Relaxed surfaces of Hf3Zr9O4 (R32)

Miller indices refer to the conventional cell with roughly a = 5.6 Å, c = 31.1 Å. A slab's termination, or an adsorbate's site, needn't be the most stable one. Unless it was free, the lattice is the bulk crystal's, which may come from another functional.

A (11-26) slab (9 Hf, 12 O and 27 Zr atoms), relaxed in RPBE with the first 16 atoms held:
48
Lattice="9.836 0 0 3.2787 11.9081 0 0 0 21.4743" pbc="T T F"
O 6.557 2.669 10.021
O 11.475 8.576 9.996
Zr 6.525 0.599 11.028
Zr 9.87 0.597 11.031
Zr 4.95 6.537 11.019
Zr 11.442 6.535 11.022
Zr 3.277 0.571 11.08
Zr 8.198 6.509 11.071
O 9.836 4.898 11.231
O 8.197 10.899 11.256
Hf 8.197 3.344 11.436
Zr 9.836 9.309 11.416
Hf 1.618 3.326 11.468
Hf 4.939 3.326 11.468
Zr 3.238 9.275 11.479
Zr 6.598 9.275 11.479
O 1.693 3.977 7.804
O 6.557 9.918 7.753
O 4.949 6.233 8.544
Zr 6.441 7.971 8.526
O 9.776 0.356 8.557
Zr 1.517 2.01 8.576
Zr 4.893 1.932 8.707
Zr 8.194 1.934 8.71
Zr 3.322 7.871 8.715
Zr 9.775 7.899 8.705
Zr 4.905 10.701 8.771
Hf 3.288 4.701 8.913
Hf 9.917 4.632 8.977
Zr 8.123 10.602 8.965
Hf 6.448 4.676 9.063
Zr 11.564 10.635 9.061
O 1.643 1.308 12.527
O 6.548 7.207 12.482
Zr 3.293 5.217 13.467
Zr 6.459 5.168 13.455
Zr 9.832 5.205 13.5
Zr 4.836 11.177 13.491
Zr 8.184 11.2 13.513
Zr 11.55 11.15 13.476
Hf 6.533 1.941 13.786
Hf 3.287 2.035 13.808
Hf 9.781 1.984 13.84
Zr 11.489 7.94 13.821
Zr 4.937 7.97 13.82
O 4.925 3.511 13.949
Zr 8.21 7.893 13.865
O 3.331 9.528 13.96

A (11-26) slab (9 Hf, 12 O and 27 Zr atoms), relaxed in RPBE with the first 18 atoms held:
48
Lattice="9.836 0 0 3.2787 11.9081 0 0 0 21.4743" pbc="T T F"
O 6.557 9.918 6.503
O 1.693 3.977 6.554
O 9.776 0.356 7.307
Zr 1.517 2.01 7.326
O 4.949 6.233 7.294
Zr 6.441 7.971 7.276
Zr 4.893 1.932 7.457
Zr 8.194 1.934 7.46
Zr 3.322 7.871 7.465
Zr 9.775 7.899 7.455
Zr 4.905 10.701 7.521
Hf 9.917 4.632 7.727
Hf 3.288 4.701 7.663
Zr 8.123 10.602 7.715
Hf 6.448 4.676 7.813
Zr 11.564 10.635 7.811
O 11.475 8.576 8.746
O 6.557 2.669 8.771
Zr 3.256 0.572 9.736
Zr 11.451 6.513 9.724
Zr 6.512 0.597 9.777
Zr 9.861 0.568 9.776
Zr 4.937 6.491 9.787
Zr 8.198 6.517 9.806
O 9.828 4.904 9.97
O 8.203 10.887 9.994
Hf 1.563 3.297 10.24
Hf 4.891 3.344 10.203
Zr 3.256 9.277 10.235
Zr 6.578 9.265 10.223
Zr 9.848 9.281 10.212
Hf 8.141 3.351 10.255
O 6.539 7.195 11.234
O 1.624 1.29 11.268
Zr 3.273 5.202 12.224
Zr 6.442 5.164 12.22
Zr 9.825 5.212 12.24
Zr 11.547 11.139 12.236
Zr 4.835 11.171 12.228
Zr 8.151 11.202 12.237
Hf 6.497 1.934 12.541
Hf 3.268 2.014 12.536
Hf 9.751 1.965 12.595
Zr 8.187 7.887 12.617
Zr 11.493 7.925 12.562
Zr 4.928 7.962 12.573
O 4.899 3.497 12.705
O 3.326 9.519 12.713

A (11-26) slab (9 Hf, 12 O and 27 Zr atoms), relaxed in RPBE with the first 30 atoms held:
48
Lattice="9.836 0 0 3.2787 11.9081 0 0 0 21.4743" pbc="T T F"
O 4.925 3.511 6.275
O 3.331 9.528 6.264
Hf 6.533 1.941 6.439
Hf 3.287 2.035 6.416
Hf 9.781 1.984 6.384
Zr 8.21 7.893 6.359
Zr 11.489 7.94 6.404
Zr 4.937 7.97 6.405
Zr 9.832 5.205 6.724
Zr 4.836 11.177 6.733
Zr 8.184 11.2 6.711
Zr 11.55 11.15 6.748
Zr 3.293 5.217 6.758
Zr 6.459 5.168 6.769
O 1.643 1.308 7.697
O 6.548 7.207 7.742
Zr 3.238 9.275 8.746
Zr 6.598 9.275 8.746
Hf 1.618 3.326 8.756
Hf 4.939 3.326 8.756
Hf 8.197 3.344 8.788
Zr 9.836 9.309 8.808
O 9.836 4.898 8.994
O 8.197 10.899 8.968
Zr 3.277 0.571 9.145
Zr 6.525 0.599 9.196
Zr 9.87 0.597 9.194
Zr 4.95 6.537 9.205
Zr 8.198 6.509 9.153
Zr 11.442 6.535 9.202
O 6.556 2.688 10.213
O 11.493 8.605 10.238
Hf 9.918 4.635 11.247
Hf 6.449 4.685 11.165
Zr 11.567 10.647 11.168
Hf 3.289 4.707 11.313
Zr 8.126 10.605 11.259
Zr 4.895 1.935 11.52
Zr 8.195 1.943 11.515
Zr 3.329 7.878 11.511
Zr 9.783 7.906 11.517
Zr 4.908 10.707 11.458
Zr 1.519 2.015 11.649
O 9.778 0.365 11.673
O 4.952 6.241 11.679
Zr 6.447 7.978 11.697
O 1.694 3.981 12.422
O 6.561 9.923 12.473

A (11-26) slab with N added as an adsorbate (9 Hf, 1 N, 12 O and 27 Zr atoms), relaxed in RPBE with the first 30 atoms held:
49
Lattice="9.836 0 0 3.2787 11.9081 0 0 0 21.4743" pbc="T T F"
O 4.925 3.511 6.275
O 3.331 9.528 6.264
Hf 6.533 1.941 6.439
Hf 3.287 2.035 6.416
Hf 9.781 1.984 6.384
Zr 8.21 7.893 6.359
Zr 11.489 7.94 6.404
Zr 4.937 7.97 6.405
Zr 9.832 5.205 6.724
Zr 4.836 11.177 6.733
Zr 8.184 11.2 6.711
Zr 11.55 11.15 6.748
Zr 3.293 5.217 6.758
Zr 6.459 5.168 6.769
O 1.643 1.308 7.697
O 6.548 7.207 7.742
Zr 3.238 9.275 8.746
Zr 6.598 9.275 8.746
Hf 1.618 3.326 8.756
Hf 4.939 3.326 8.756
Hf 8.197 3.344 8.788
Zr 9.836 9.309 8.808
O 9.836 4.898 8.994
O 8.197 10.899 8.968
Zr 3.277 0.571 9.145
Zr 6.525 0.599 9.196
Zr 9.87 0.597 9.194
Zr 4.95 6.537 9.205
Zr 8.198 6.509 9.153
Zr 11.442 6.535 9.202
O 6.56 2.677 10.235
O 11.504 8.573 10.235
Zr 11.616 10.633 11.141
Hf 9.919 4.635 11.235
Hf 6.441 4.68 11.168
Zr 8.068 10.608 11.245
Zr 4.92 10.685 11.201
Hf 3.281 4.699 11.324
Zr 4.877 1.878 11.526
Zr 8.232 1.93 11.496
N 3.269 0.317 11.592
Zr 3.341 7.867 11.556
Zr 6.594 7.858 11.589
Zr 9.846 7.95 11.612
O 9.843 0.364 11.681
Zr 1.696 1.904 11.666
O 4.931 6.254 11.673
O 1.663 3.918 12.383
O 8.192 8.83 12.477

A (11-26) slab with N added as an adsorbate (9 Hf, 1 N, 12 O and 27 Zr atoms), relaxed in RPBE with the first 30 atoms held:
49
Lattice="9.836 0 0 3.2787 11.9081 0 0 0 21.4743" pbc="T T F"
O 4.925 3.511 6.275
O 3.331 9.528 6.264
Hf 6.533 1.941 6.439
Hf 3.287 2.035 6.416
Hf 9.781 1.984 6.384
Zr 8.21 7.893 6.359
Zr 11.489 7.94 6.404
Zr 4.937 7.97 6.405
Zr 9.832 5.205 6.724
Zr 4.836 11.177 6.733
Zr 8.184 11.2 6.711
Zr 11.55 11.15 6.748
Zr 3.293 5.217 6.758
Zr 6.459 5.168 6.769
O 1.643 1.308 7.697
O 6.548 7.207 7.742
Zr 3.238 9.275 8.746
Zr 6.598 9.275 8.746
Hf 1.618 3.326 8.756
Hf 4.939 3.326 8.756
Hf 8.197 3.344 8.788
Zr 9.836 9.309 8.808
O 9.836 4.898 8.994
O 8.197 10.899 8.968
Zr 3.277 0.571 9.145
Zr 6.525 0.599 9.196
Zr 9.87 0.597 9.194
Zr 4.95 6.537 9.205
Zr 8.198 6.509 9.153
Zr 11.442 6.535 9.202
O 6.561 2.664 10.222
O 11.478 8.649 10.231
Hf 6.47 4.701 11.126
Hf 9.876 4.675 11.196
Zr 8.099 10.626 11.245
Zr 11.543 10.658 11.205
Hf 3.22 4.675 11.339
Zr 4.874 10.717 11.415
Zr 3.226 7.781 11.539
Zr 9.815 7.806 11.519
Zr 1.6 1.934 11.574
Zr 4.883 1.989 11.584
Zr 8.186 1.959 11.578
O 9.743 0.378 11.673
O 4.9 6.23 11.691
N 11.467 6.169 11.67
Zr 6.396 7.992 11.722
O 3.223 2.892 12.469
O 6.535 9.93 12.465

A (11-26) slab (9 Hf, 12 O and 27 Zr atoms), relaxed in RPBE with the first 30 atoms held:
48
Lattice="9.836 0 0 3.2787 11.9081 0 0 0 21.4743" pbc="T T F"
O 4.925 3.511 6.275
O 3.331 9.528 6.264
Hf 6.533 1.941 6.439
Hf 3.287 2.035 6.416
Hf 9.781 1.984 6.384
Zr 8.21 7.893 6.359
Zr 11.489 7.94 6.404
Zr 4.937 7.97 6.405
Zr 9.832 5.205 6.724
Zr 4.836 11.177 6.733
Zr 8.184 11.2 6.711
Zr 11.55 11.15 6.748
Zr 3.293 5.217 6.758
Zr 6.459 5.168 6.769
O 1.643 1.308 7.697
O 6.548 7.207 7.742
Zr 3.238 9.275 8.746
Zr 6.598 9.275 8.746
Hf 1.618 3.326 8.756
Hf 4.939 3.326 8.756
Hf 8.197 3.344 8.788
Zr 9.836 9.309 8.808
O 9.836 4.898 8.994
O 8.197 10.899 8.968
Zr 3.277 0.571 9.145
Zr 6.525 0.599 9.196
Zr 9.87 0.597 9.194
Zr 4.95 6.537 9.205
Zr 8.198 6.509 9.153
Zr 11.442 6.535 9.202
O 6.555 2.673 10.219
O 11.497 8.581 10.235
Zr 11.582 10.641 11.147
Hf 9.917 4.639 11.242
Hf 6.435 4.674 11.164
Zr 4.849 10.613 11.151
Zr 8.19 10.562 11.226
Hf 3.277 4.717 11.31
Zr 4.888 1.93 11.545
Zr 8.215 1.932 11.502
Zr 3.342 7.885 11.549
Zr 6.594 7.842 11.597
Zr 9.855 7.929 11.624
O 9.822 0.348 11.657
Zr 1.568 1.985 11.689
O 4.924 6.258 11.67
O 1.682 3.953 12.412
O 8.189 8.801 12.484

A (11-26) slab (12 Hf, 16 O and 36 Zr atoms), relaxed in RPBE with the first 32 atoms held:
64
Lattice="9.836 0 0 3.2787 11.9081 0 0 0 23.97" pbc="T T F"
O 1.688 3.973 6.54
O 6.559 9.917 6.5
O 9.78 0.351 7.326
Zr 1.503 2.02 7.321
O 4.944 6.227 7.312
Zr 6.438 7.978 7.28
Zr 4.891 1.926 7.461
Zr 8.184 1.932 7.459
Zr 3.315 7.865 7.462
Zr 9.781 7.884 7.458
Zr 4.913 10.698 7.547
Hf 9.909 4.627 7.729
Hf 3.273 4.691 7.673
Zr 8.116 10.593 7.727
Hf 6.453 4.678 7.81
Zr 11.558 10.632 7.803
O 11.475 8.576 8.746
O 6.557 2.669 8.771
Zr 3.277 0.571 9.83
Zr 6.525 0.599 9.778
Zr 9.87 0.597 9.781
Zr 4.95 6.537 9.769
Zr 8.198 6.509 9.821
Zr 11.442 6.535 9.772
O 9.836 4.898 9.981
O 8.197 10.899 10.006
Hf 1.618 3.326 10.218
Hf 4.939 3.326 10.218
Hf 8.197 3.344 10.186
Zr 3.238 9.275 10.229
Zr 6.598 9.275 10.229
Zr 9.836 9.309 10.166
O 6.552 7.234 11.232
O 1.625 1.318 11.253
Zr 6.515 5.186 12.264
Zr 9.869 5.166 12.276
Zr 11.482 11.128 12.338
Zr 4.893 11.166 12.267
Zr 8.241 11.155 12.283
Zr 3.269 5.159 12.361
O 4.919 3.57 12.488
O 3.3 9.55 12.521
Hf 3.256 1.999 12.732
Hf 6.508 1.985 12.728
Hf 9.857 1.992 12.71
Zr 4.915 7.927 12.7
Zr 8.157 7.901 12.745
Zr 11.507 7.941 12.76
O 1.618 5.854 13.75
O 9.844 11.876 13.764
Zr 1.526 3.819 14.735
Zr 8.192 3.867 14.672
Zr 6.626 9.815 14.716
Zr 9.751 9.812 14.723
Zr 4.904 3.862 14.756
Zr 3.303 9.848 14.762
Hf 1.611 0.59 15.027
Hf 8.206 0.676 15.047
Hf 4.874 0.626 15.106
Zr 3.27 6.551 15.144
Zr 6.548 6.597 15.068
Zr 9.842 6.611 15.082
O 9.83 2.159 15.188
O 8.23 8.172 15.2

A (11-26) slab (12 Hf, 16 O and 36 Zr atoms), relaxed in RPBE with the first 32 atoms held:
64
Lattice="9.836 0 0 3.2787 11.9081 0 0 0 23.97" pbc="T T F"
O 9.843 2.153 6.292
O 8.238 8.169 6.282
Hf 1.624 0.589 6.444
Hf 4.88 0.622 6.375
Hf 8.212 0.665 6.427
Zr 3.293 6.543 6.363
Zr 6.562 6.592 6.415
Zr 9.853 6.609 6.407
Zr 4.909 3.849 6.733
Zr 3.299 9.841 6.721
Zr 1.542 3.814 6.767
Zr 8.203 3.857 6.801
Zr 6.621 9.808 6.759
Zr 9.753 9.809 6.757
O 1.631 5.848 7.743
O 9.844 11.867 7.716
Zr 8.156 7.921 8.746
Zr 11.516 7.921 8.746
Hf 3.279 1.99 8.788
Hf 6.536 1.972 8.756
Hf 9.857 1.972 8.756
Zr 4.918 7.955 8.808
O 4.918 3.544 8.994
O 3.279 9.545 8.968
Zr 11.474 11.125 9.145
Zr 3.28 5.155 9.153
Zr 6.524 5.181 9.202
Zr 9.868 5.183 9.205
Zr 4.886 11.153 9.196
Zr 8.23 11.151 9.194
O 1.639 1.315 10.203
O 6.557 7.222 10.229
Hf 1.601 3.3 11.243
Hf 4.927 3.329 11.241
Zr 3.262 9.303 11.238
Hf 8.187 3.36 11.266
Zr 6.602 9.254 11.271
Zr 9.854 9.312 11.302
O 9.828 4.897 11.51
O 8.192 10.886 11.497
Zr 3.281 0.569 11.725
Zr 6.519 0.579 11.687
Zr 9.86 0.583 11.704
Zr 4.951 6.511 11.701
Zr 8.221 6.534 11.69
Zr 11.456 6.507 11.746
O 6.556 2.688 12.66
O 11.517 8.601 12.708
Hf 6.453 4.67 13.664
Zr 11.568 10.636 13.676
Hf 9.913 4.614 13.752
Hf 3.28 4.685 13.802
Zr 8.13 10.574 13.768
Zr 4.93 1.926 14.019
Zr 8.18 1.94 13.994
Zr 3.341 7.873 14.004
Zr 9.825 7.898 14.025
Zr 4.924 10.696 13.965
O 9.775 0.354 14.16
Zr 1.5 2.006 14.164
O 4.953 6.223 14.169
Zr 6.452 7.971 14.207
O 1.696 3.965 14.936
O 6.573 9.91 14.999

A (11-26) slab with H added as an adsorbate (1 H, 12 Hf, 16 O and 36 Zr atoms), relaxed in RPBE with the first 32 atoms held:
65
Lattice="9.836 0 0 3.2787 11.9081 0 0 0 23.97" pbc="T T F"
O 1.688 3.973 6.54
O 6.559 9.917 6.5
O 9.78 0.351 7.326
Zr 1.503 2.02 7.321
O 4.944 6.227 7.312
Zr 6.438 7.978 7.28
Zr 4.891 1.926 7.461
Zr 8.184 1.932 7.459
Zr 3.315 7.865 7.462
Zr 9.781 7.884 7.458
Zr 4.913 10.698 7.547
Hf 9.909 4.627 7.729
Hf 3.273 4.691 7.673
Zr 8.116 10.593 7.727
Hf 6.453 4.678 7.81
Zr 11.558 10.632 7.803
O 11.475 8.576 8.746
O 6.557 2.669 8.771
Zr 3.277 0.571 9.83
Zr 6.525 0.599 9.778
Zr 9.87 0.597 9.781
Zr 4.95 6.537 9.769
Zr 8.198 6.509 9.821
Zr 11.442 6.535 9.772
O 9.836 4.898 9.981
O 8.197 10.899 10.006
Hf 1.618 3.326 10.218
Hf 4.939 3.326 10.218
Hf 8.197 3.344 10.186
Zr 3.238 9.275 10.229
Zr 6.598 9.275 10.229
Zr 9.836 9.309 10.166
O 6.55 7.235 11.239
O 1.625 1.319 11.252
Zr 3.263 5.159 12.347
Zr 6.514 5.191 12.275
Zr 9.875 5.169 12.275
Zr 8.238 11.148 12.285
Zr 11.482 11.131 12.336
Zr 4.895 11.167 12.266
O 4.914 3.565 12.485
O 3.301 9.553 12.519
Hf 3.259 2.004 12.728
Hf 6.513 1.985 12.72
Hf 9.861 1.991 12.713
Zr 4.911 7.928 12.706
Zr 8.162 7.898 12.745
Zr 11.496 7.953 12.749
O 1.621 5.868 13.756
O 9.84 11.879 13.765
Zr 1.523 3.815 14.725
Zr 4.924 3.869 14.734
Zr 8.196 3.884 14.66
Zr 6.617 9.813 14.716
Zr 9.752 9.812 14.719
Zr 3.295 9.848 14.76
Hf 1.61 0.593 15.029
Hf 8.198 0.686 15.05
Hf 4.87 0.635 15.105
Zr 3.268 6.559 15.111
Zr 6.556 6.623 15.128
Zr 9.843 6.605 15.091
O 9.828 2.165 15.184
O 8.226 8.158 15.19
H 4.941 5.615 16.039

A (11-26) slab with H added as an adsorbate (1 H, 12 Hf, 16 O and 36 Zr atoms), relaxed in RPBE with the first 32 atoms held:
65
Lattice="9.836 0 0 3.2787 11.9081 0 0 0 23.97" pbc="T T F"
O 1.688 3.973 6.54
O 6.559 9.917 6.5
O 9.78 0.351 7.326
Zr 1.503 2.02 7.321
O 4.944 6.227 7.312
Zr 6.438 7.978 7.28
Zr 4.891 1.926 7.461
Zr 8.184 1.932 7.459
Zr 3.315 7.865 7.462
Zr 9.781 7.884 7.458
Zr 4.913 10.698 7.547
Hf 9.909 4.627 7.729
Hf 3.273 4.691 7.673
Zr 8.116 10.593 7.727
Hf 6.453 4.678 7.81
Zr 11.558 10.632 7.803
O 11.475 8.576 8.746
O 6.557 2.669 8.771
Zr 3.277 0.571 9.83
Zr 6.525 0.599 9.778
Zr 9.87 0.597 9.781
Zr 4.95 6.537 9.769
Zr 8.198 6.509 9.821
Zr 11.442 6.535 9.772
O 9.836 4.898 9.981
O 8.197 10.899 10.006
Hf 1.618 3.326 10.218
Hf 4.939 3.326 10.218
Hf 8.197 3.344 10.186
Zr 3.238 9.275 10.229
Zr 6.598 9.275 10.229
Zr 9.836 9.309 10.166
O 6.553 7.231 11.242
O 1.626 1.316 11.254
Zr 3.26 5.15 12.348
Zr 6.522 5.194 12.269
Zr 9.85 5.156 12.276
Zr 11.484 11.131 12.334
Zr 4.893 11.161 12.264
Zr 8.244 11.163 12.28
O 4.916 3.572 12.506
O 3.298 9.547 12.518
Hf 3.259 1.99 12.727
Hf 6.524 1.991 12.73
Hf 9.861 1.994 12.713
Zr 4.908 7.924 12.711
Zr 8.161 7.922 12.743
Zr 11.499 7.944 12.75
O 11.444 5.847 13.744
O 9.844 11.875 13.765
Zr 1.517 3.809 14.723
Zr 6.619 9.822 14.714
Zr 9.753 9.811 14.717
Zr 4.955 3.889 14.756
Zr 8.155 3.856 14.788
Zr 3.299 9.848 14.761
Hf 1.613 0.585 15.027
Hf 8.213 0.675 15.042
Hf 4.877 0.643 15.096
Zr 3.268 6.55 15.103
Zr 6.612 6.553 15.121
Zr 9.839 6.605 15.075
O 9.837 2.159 15.19
O 8.216 8.173 15.195
H 6.533 4.618 15.965

A (11-26) slab with H added as an adsorbate (1 H, 12 Hf, 16 O and 36 Zr atoms), relaxed in RPBE with the first 32 atoms held:
65
Lattice="9.836 0 0 3.2787 11.9081 0 0 0 23.97" pbc="T T F"
O 1.688 3.973 6.54
O 6.559 9.917 6.5
O 9.78 0.351 7.326
Zr 1.503 2.02 7.321
O 4.944 6.227 7.312
Zr 6.438 7.978 7.28
Zr 4.891 1.926 7.461
Zr 8.184 1.932 7.459
Zr 3.315 7.865 7.462
Zr 9.781 7.884 7.458
Zr 4.913 10.698 7.547
Hf 9.909 4.627 7.729
Hf 3.273 4.691 7.673
Zr 8.116 10.593 7.727
Hf 6.453 4.678 7.81
Zr 11.558 10.632 7.803
O 11.475 8.576 8.746
O 6.557 2.669 8.771
Zr 3.277 0.571 9.83
Zr 6.525 0.599 9.778
Zr 9.87 0.597 9.781
Zr 4.95 6.537 9.769
Zr 8.198 6.509 9.821
Zr 11.442 6.535 9.772
O 9.836 4.898 9.981
O 8.197 10.899 10.006
Hf 1.618 3.326 10.218
Hf 4.939 3.326 10.218
Hf 8.197 3.344 10.186
Zr 3.238 9.275 10.229
Zr 6.598 9.275 10.229
Zr 9.836 9.309 10.166
O 6.552 7.237 11.234
O 1.626 1.318 11.255
Zr 6.516 5.183 12.261
Zr 9.871 5.162 12.279
Zr 11.474 11.126 12.33
Zr 4.893 11.173 12.282
Zr 8.233 11.15 12.284
Zr 3.273 5.158 12.358
O 4.918 3.569 12.487
O 3.304 9.554 12.519
Hf 3.259 2.003 12.727
Hf 6.514 1.989 12.717
Hf 9.851 1.988 12.706
Zr 4.917 7.937 12.704
Zr 8.165 7.892 12.738
Zr 11.511 7.936 12.758
O 1.626 5.853 13.749
O 9.839 11.884 13.765
Zr 1.533 3.822 14.73
Zr 8.194 3.855 14.664
Zr 6.612 9.792 14.735
Zr 9.765 9.799 14.706
Zr 4.908 3.86 14.753
Zr 3.265 9.853 14.757
Hf 1.625 0.614 15.037
Hf 4.883 0.635 15.078
Hf 8.207 0.661 15.054
Zr 3.282 6.555 15.139
Zr 6.554 6.606 15.062
Zr 9.849 6.612 15.081
O 9.841 2.14 15.175
O 8.234 8.164 15.194
H 6.516 11.603 15.979

A (11-26) slab with S added as an adsorbate (12 Hf, 16 O, 1 S and 36 Zr atoms), relaxed in RPBE with the first 32 atoms held:
65
Lattice="9.836 0 0 3.2787 11.9081 0 0 0 23.97" pbc="T T F"
O 9.843 2.153 6.292
O 8.238 8.169 6.282
Hf 1.624 0.589 6.444
Hf 4.88 0.622 6.375
Hf 8.212 0.665 6.427
Zr 3.293 6.543 6.363
Zr 6.562 6.592 6.415
Zr 9.853 6.609 6.407
Zr 4.909 3.849 6.733
Zr 3.299 9.841 6.721
Zr 1.542 3.814 6.767
Zr 8.203 3.857 6.801
Zr 6.621 9.808 6.759
Zr 9.753 9.809 6.757
O 1.631 5.848 7.743
O 9.844 11.867 7.716
Zr 8.156 7.921 8.746
Zr 11.516 7.921 8.746
Hf 3.279 1.99 8.788
Hf 6.536 1.972 8.756
Hf 9.857 1.972 8.756
Zr 4.918 7.955 8.808
O 4.918 3.544 8.994
O 3.279 9.545 8.968
Zr 11.474 11.125 9.145
Zr 3.28 5.155 9.153
Zr 6.524 5.181 9.202
Zr 9.868 5.183 9.205
Zr 4.886 11.153 9.196
Zr 8.23 11.151 9.194
O 1.639 1.315 10.203
O 6.557 7.222 10.229
Hf 4.932 3.309 11.243
Zr 3.253 9.31 11.237
Hf 1.625 3.307 11.268
Hf 8.205 3.335 11.271
Zr 6.599 9.263 11.263
Zr 9.84 9.309 11.295
O 9.864 4.895 11.488
O 8.191 10.887 11.494
Zr 3.279 0.577 11.727
Zr 6.516 0.565 11.687
Zr 9.875 0.62 11.739
Zr 4.942 6.527 11.689
Zr 8.214 6.519 11.681
Zr 11.449 6.537 11.704
O 6.576 2.634 12.671
O 11.499 8.594 12.704
Hf 6.467 4.689 13.567
Hf 3.386 4.611 13.708
Hf 9.789 4.654 13.693
Zr 11.55 10.631 13.655
Zr 8.102 10.595 13.762
Zr 4.904 10.669 13.922
Zr 3.289 7.842 14.019
Zr 9.81 7.886 14.021
O 9.762 0.302 14.114
Zr 8.131 1.944 14.097
Zr 4.916 1.969 14.092
Zr 1.606 1.92 14.216
O 4.925 6.212 14.157
Zr 6.43 7.961 14.209
O 3.271 2.918 14.96
O 6.551 9.893 14.991
S 9.744 3.169 15.716

A (11-26) slab with S added as an adsorbate (12 Hf, 16 O, 1 S and 36 Zr atoms), relaxed in RPBE with the first 32 atoms held:
65
Lattice="9.836 0 0 3.2787 11.9081 0 0 0 23.97" pbc="T T F"
O 1.688 3.973 6.54
O 6.559 9.917 6.5
O 9.78 0.351 7.326
Zr 1.503 2.02 7.321
O 4.944 6.227 7.312
Zr 6.438 7.978 7.28
Zr 4.891 1.926 7.461
Zr 8.184 1.932 7.459
Zr 3.315 7.865 7.462
Zr 9.781 7.884 7.458
Zr 4.913 10.698 7.547
Hf 9.909 4.627 7.729
Hf 3.273 4.691 7.673
Zr 8.116 10.593 7.727
Hf 6.453 4.678 7.81
Zr 11.558 10.632 7.803
O 11.475 8.576 8.746
O 6.557 2.669 8.771
Zr 3.277 0.571 9.83
Zr 6.525 0.599 9.778
Zr 9.87 0.597 9.781
Zr 4.95 6.537 9.769
Zr 8.198 6.509 9.821
Zr 11.442 6.535 9.772
O 9.836 4.898 9.981
O 8.197 10.899 10.006
Hf 1.618 3.326 10.218
Hf 4.939 3.326 10.218
Hf 8.197 3.344 10.186
Zr 3.238 9.275 10.229
Zr 6.598 9.275 10.229
Zr 9.836 9.309 10.166
O 6.563 7.23 11.232
O 1.624 1.312 11.251
Zr 6.517 5.184 12.283
Zr 9.863 5.159 12.27
Zr 8.23 11.138 12.286
Zr 11.482 11.127 12.344
Zr 4.906 11.167 12.276
Zr 3.266 5.167 12.373
O 4.916 3.575 12.479
O 3.298 9.552 12.537
Zr 4.903 7.932 12.636
Hf 3.256 2.007 12.726
Hf 6.502 1.979 12.73
Hf 9.85 1.979 12.705
Zr 8.14 7.922 12.764
Zr 11.491 7.942 12.777
O 1.61 5.846 13.758
O 9.829 11.865 13.771
Zr 1.518 3.806 14.727
Zr 8.19 3.849 14.677
Zr 9.727 9.802 14.717
Zr 4.904 3.834 14.751
Zr 3.347 9.816 14.788
Zr 6.582 9.804 14.875
Hf 1.615 0.598 15.012
Hf 8.194 0.672 15.044
Hf 4.852 0.624 15.099
Zr 6.496 6.629 15.121
Zr 9.798 6.57 15.078
O 9.822 2.14 15.188
Zr 3.21 6.569 15.192
O 8.247 8.152 15.197
S 4.847 8.284 16.35

A (11-26) slab with S added as an adsorbate (12 Hf, 16 O, 1 S and 36 Zr atoms), relaxed in RPBE with the first 32 atoms held:
65
Lattice="9.836 0 0 3.2787 11.9081 0 0 0 23.97" pbc="T T F"
O 1.688 3.973 6.54
O 6.559 9.917 6.5
O 9.78 0.351 7.326
Zr 1.503 2.02 7.321
O 4.944 6.227 7.312
Zr 6.438 7.978 7.28
Zr 4.891 1.926 7.461
Zr 8.184 1.932 7.459
Zr 3.315 7.865 7.462
Zr 9.781 7.884 7.458
Zr 4.913 10.698 7.547
Hf 9.909 4.627 7.729
Hf 3.273 4.691 7.673
Zr 8.116 10.593 7.727
Hf 6.453 4.678 7.81
Zr 11.558 10.632 7.803
O 11.475 8.576 8.746
O 6.557 2.669 8.771
Zr 3.277 0.571 9.83
Zr 6.525 0.599 9.778
Zr 9.87 0.597 9.781
Zr 4.95 6.537 9.769
Zr 8.198 6.509 9.821
Zr 11.442 6.535 9.772
O 9.836 4.898 9.981
O 8.197 10.899 10.006
Hf 1.618 3.326 10.218
Hf 4.939 3.326 10.218
Hf 8.197 3.344 10.186
Zr 3.238 9.275 10.229
Zr 6.598 9.275 10.229
Zr 9.836 9.309 10.166
O 1.627 1.316 11.248
O 6.544 7.231 11.248
Zr 6.515 5.181 12.284
Zr 9.868 5.165 12.267
Zr 11.48 11.133 12.323
Zr 4.895 11.164 12.261
Zr 8.243 11.153 12.274
Zr 3.271 5.16 12.372
O 4.914 3.558 12.497
O 3.299 9.552 12.519
Hf 3.255 1.999 12.718
Hf 6.514 1.985 12.72
Hf 9.861 1.985 12.706
Zr 4.908 7.925 12.732
Zr 8.151 7.912 12.739
Zr 11.497 7.954 12.75
O 11.439 5.868 13.736
O 9.842 11.88 13.756
Zr 8.225 3.878 14.64
Zr 1.5 3.822 14.709
Zr 6.637 9.838 14.712
Zr 9.772 9.813 14.71
Zr 4.902 3.828 14.761
Zr 3.281 9.876 14.751
Hf 1.619 0.603 15.022
Hf 8.203 0.682 15.045
Hf 4.881 0.617 15.102
Zr 9.811 6.6 15.082
O 9.83 2.164 15.182
Zr 3.163 6.584 15.196
Zr 6.572 6.66 15.164
O 8.232 8.188 15.192
S 4.916 5.568 16.718
